Relaxed crystal structures

CdTi2O5 (Cmcm), relaxed in r2SCAN+rVV10:
{"group": "Cmcm", "cell": {"a": 3.672, "b": 10.187, "c": 10.552}, "sites": [["Cd", "4c", 0, 0.191, 0.25], ["Ti", "8f", 0, 0.1282, 0.5661], ["O", "4c", 0, 0.8148, 0.25], ["O", "8f", 0, 0.0445, 0.1044], ["O", "8f", 0, 0.316, 0.0525]]}

CaTi2O5 (Pmmn), relaxed in r2SCAN+rVV10:
{"group": "Pmmn", "origin": 2, "cell": {"a": 3.615, "b": 11.529, "c": 4.805}, "sites": [["Ca", "2a", 0.25, 0.25, 0.1476], ["Ti", "4e", 0.25, 0.5967, 0.3844], ["O", "2b", 0.25, 0.75, 0.5256], ["O", "4e", 0.25, 0.0763, 0.4757], ["O", "4e", 0.25, 0.6243, 0.0348]]}

Sc2TiO5 (Cmc21), relaxed in r2SCAN+rVV10:
{"group": "Cmc2_1", "cell": {"a": 3.837, "b": 10.12, "c": 10.216}, "sites": [["Sc", "4a", 0, 0.1372, 0], ["Sc", "4a", 0, 0.1944, 0.3129], ["Ti", "4a", 0, 0.1332, 0.6228], ["O", "4a", 0, 0.0373, 0.1827], ["O", "4a", 0, 0.0539, 0.4548], ["O", "4a", 0, 0.2288, 0.805], ["O", "4a", 0, 0.3009, 0.4962], ["O", "4a", 0, 0.3151, 0.1332]]}

Lu2TiO5 (Cmcm), relaxed in r2SCAN+rVV10:
{"group": "Cmcm", "cell": {"a": 3.989, "b": 10.732, "c": 10.281}, "sites": [["Lu", "8f", 0, 0.1426, 0.0691], ["Ti", "4c", 0, 0.8273, 0.25], ["O", "4c", 0, 0.2735, 0.25], ["O", "8f", 0, 0.0501, 0.6226], ["O", "8f", 0, 0.2922, 0.5904]]}

Lu2SnO5 (Cmcm), relaxed in r2SCAN+rVV10:
{"group": "Cmcm", "cell": {"a": 4.045, "b": 10.901, "c": 10.633}, "sites": [["Lu", "8f", 0, 0.1396, 0.0669], ["Sn", "4c", 0, 0.823, 0.25], ["O", "4c", 0, 0.2629, 0.25], ["O", "8f", 0, 0.0478, 0.6164], ["O", "8f", 0, 0.2934, 0.5889]]}

CaGe2O5 (P-1), relaxed in r2SCAN+rVV10:
{"group": "P-1", "cell": {"a": 5.39, "b": 5.531, "c": 6.852, "alpha": 105.4, "beta": 101.41, "gamma": 107.01}, "sites": [["Ca", "2i", 0.3417, 0.6821, 0.2264], ["Ge", "1a", 0, 0, 0], ["Ge", "1b", 0, 0, 0.5], ["Ge", "2i", 0.3106, 0.6796, 0.7397], ["O", "2i", 0.0674, 0.9278, 0.2445], ["O", "2i", 0.0735, 0.6826, 0.8814], ["O", "2i", 0.2628, 0.356, 0.5795], ["O", "2i", 0.2997, 0.885, 0.5863], ["O", "2i", 0.3812, 0.2326, 0.0626]]}

CaTi2O5 (Pbam), relaxed in r2SCAN+rVV10:
{"group": "Pbam", "cell": {"a": 7.509, "b": 8.518, "c": 5.844}, "sites": [["Ca", "4g", 0.135, 0.335, 0], ["Ti", "4e", 0, 0, 0.2404], ["Ti", "4h", 0.1147, 0.643, 0.5], ["O", "4f", 0, 0.5, 0.2867], ["O", "4g", 0.1578, 0.0566, 0], ["O", "4h", 0.1578, 0.0748, 0.5], ["O", "8i", 0.1057, 0.7947, 0.2597]]}
